Relaxed structures from a DFT study of these cases:
- perovskite BaTiO3 with 1 Ba vacancy and 1 O vacancy in 8 formula units; lowest arrangement found, stress-free
- rutile TiO2; stress-free

They can include metastable forms, forms that only their symmetry keeps from distorting, and reference structures, such as a clean host or a free molecule. Many lattices were held, and may come from another functional. Learned potentials proposed many of the starting structures, and made any amorphous part.

A crystal, started in the perovskite structure (7 Ba, 23 O and 8 Ti atoms), loosely relaxed in PBEsol with the lattice free:
38
Lattice="7.8607 -0.0125 -0.0019 -0.0125 7.9089 0.0098 -0.002 0.0099 8.1168" pbc="T T T"
O 5.894 2.046 0.037
O 1.91 2.056 0.1
Ti 1.998 6.008 1.804
Ti 1.928 1.921 1.904
Ti 5.792 1.916 1.873
O 5.891 0.078 2.032
O 7.842 2.041 2.05
O 5.852 4.062 1.994
O 3.897 2.091 2.086
O 1.914 4.15 2.129
Ti 5.881 5.949 2.134
O -0.003 6.038 2.066
O 1.9 0.033 2.19
O 3.823 6.005 2.175
Ba 3.946 0.105 4.043
Ba 7.768 3.947 4.035
Ba 3.938 3.957 4.019
O 5.88 5.978 3.969
Ba 7.771 0.1 4.056
O 5.866 2.021 4.135
O 1.94 2.054 4.138
O 3.861 5.928 5.899
O 1.93 7.876 5.931
O 5.92 0.002 6.035
Ti 1.914 2.087 5.972
Ti 5.775 2.05 6.037
O 1.966 4.022 6.043
O 0.081 5.95 5.972
O 0.018 2.01 6.138
O 3.915 2.037 6.093
O 5.872 3.964 6.088
Ti 5.759 6.057 6.202
Ti 1.947 6.079 6.293
O 5.884 5.952 8.012
Ba 7.74 0.086 8.083
Ba 3.923 3.93 8.105
Ba 7.787 3.971 8.103
O 1.936 6.004 8.108

A crystal, started in the perovskite structure (Ba7Ti8O23), relaxed in PBEsol with the lattice free:
{"group": "Cm", "cell": {"a": 11.127, "b": 11.149, "c": 8.14, "beta": 90.34}, "sites": [["Ba", "2a", 0.0087, 0.5, 0.9976], ["Ba", "2a", 0.0108, 0.5, 0.4926], ["Ba", "2a", 0.4983, 0.5, 0.5], ["Ba", "4b", 0.2537, 0.2569, 0.4968], ["Ba", "4b", 0.2571, 0.2571, 0.9955], ["O", "2a", 0.2497, 0.5, 0.0078], ["O", "2a", 0.2519, 0, 0.0009], ["O", "2a", 0.2527, 0.5, 0.5148], ["O", "4b", 0.0015, 0.2513, 0.5112], ["O", "4b", 0.0029, 0.2525, 0.0123], ["O", "4b", 0.1254, 0.3733, 0.2533], ["O", "4b", 0.1266, 0.3723, 0.7579], ["O", "4b", 0.1292, 0.1229, 0.272], ["O", "4b", 0.1365, 0.1223, 0.7303], ["O", "4b", 0.3688, 0.1202, 0.2616], ["O", "4b", 0.374, 0.3731, 0.2583], ["O", "4b", 0.3765, 0.3732, 0.7518], ["O", "4b", 0.377, 0.1217, 0.7442], ["Ti", "2a", 0.2426, 0, 0.7774], ["Ti", "2a", 0.2521, 0, 0.2236], ["Ti", "2a", 0.263, 0.5, 0.2327], ["Ti", "2a", 0.2663, 0.5, 0.747], ["Ti", "4b", 0.0028, 0.2555, 0.7353], ["Ti", "4b", 0.0098, 0.2431, 0.2337]]}

A crystal, started in the perovskite structure (Ba7Ti8O23), relaxed in r2SCAN+rVV10 with the lattice free:
{"group": "Cm", "cell": {"a": 11.158, "b": 11.181, "c": 8.186, "beta": 90.34}, "sites": [["Ba", "2a", 0.0084, 0.5, 0.9979], ["Ba", "2a", 0.0103, 0.5, 0.4927], ["Ba", "2a", 0.4987, 0.5, 0.5], ["Ba", "4b", 0.2537, 0.2565, 0.4968], ["Ba", "4b", 0.2568, 0.2566, 0.9955], ["O", "2a", 0.2503, 0.5, 0.0085], ["O", "2a", 0.2514, 0, 0.0008], ["O", "2a", 0.2529, 0.5, 0.5164], ["O", "4b", 0.0016, 0.2511, 0.5127], ["O", "4b", 0.0033, 0.2516, 0.0129], ["O", "4b", 0.1252, 0.3728, 0.2528], ["O", "4b", 0.1261, 0.3719, 0.7581], ["O", "4b", 0.1291, 0.1228, 0.2706], ["O", "4b", 0.1367, 0.1219, 0.7312], ["O", "4b", 0.3684, 0.12, 0.2604], ["O", "4b", 0.3741, 0.3733, 0.2582], ["O", "4b", 0.3766, 0.3735, 0.752], ["O", "4b", 0.377, 0.122, 0.745], ["Ti", "2a", 0.2419, 0, 0.7783], ["Ti", "2a", 0.2517, 0, 0.2225], ["Ti", "2a", 0.2639, 0.5, 0.2312], ["Ti", "2a", 0.2671, 0.5, 0.7467], ["Ti", "4b", 0.0028, 0.2557, 0.7353], ["Ti", "4b", 0.0101, 0.2427, 0.2325]]}

A crystal, started in the perovskite structure (Ba7Ti8O23), relaxed in LDA with the lattice free:
{"group": "Cm", "cell": {"a": 11.039, "b": 11.058, "c": 8.006, "beta": 90.16}, "sites": [["Ba", "2a", 0.0086, 0.5, 0.9981], ["Ba", "2a", 0.0105, 0.5, 0.4973], ["Ba", "2a", 0.4978, 0.5, 0.498], ["Ba", "4b", 0.2548, 0.2567, 0.498], ["Ba", "4b", 0.2574, 0.2566, 0.997], ["O", "2a", 0.2492, 0.5, 0.0056], ["O", "2a", 0.2528, 0.5, 0.5106], ["O", "2a", 0.2532, 0, 0.0012], ["O", "4b", 0.0013, 0.2511, 0.5092], ["O", "4b", 0.0028, 0.2531, 0.0091], ["O", "4b", 0.1256, 0.373, 0.7567], ["O", "4b", 0.1262, 0.3737, 0.2526], ["O", "4b", 0.1305, 0.1233, 0.2719], ["O", "4b", 0.132, 0.123, 0.7311], ["O", "4b", 0.3708, 0.1207, 0.2616], ["O", "4b", 0.3719, 0.1206, 0.7426], ["O", "4b", 0.3747, 0.3728, 0.2572], ["O", "4b", 0.3752, 0.3726, 0.7513], ["Ti", "2a", 0.2498, 0, 0.7759], ["Ti", "2a", 0.2519, 0, 0.2254], ["Ti", "2a", 0.2616, 0.5, 0.2359], ["Ti", "2a", 0.2642, 0.5, 0.7494], ["Ti", "4b", 0.0082, 0.2476, 0.7385], ["Ti", "4b", 0.0088, 0.2441, 0.2362]]}
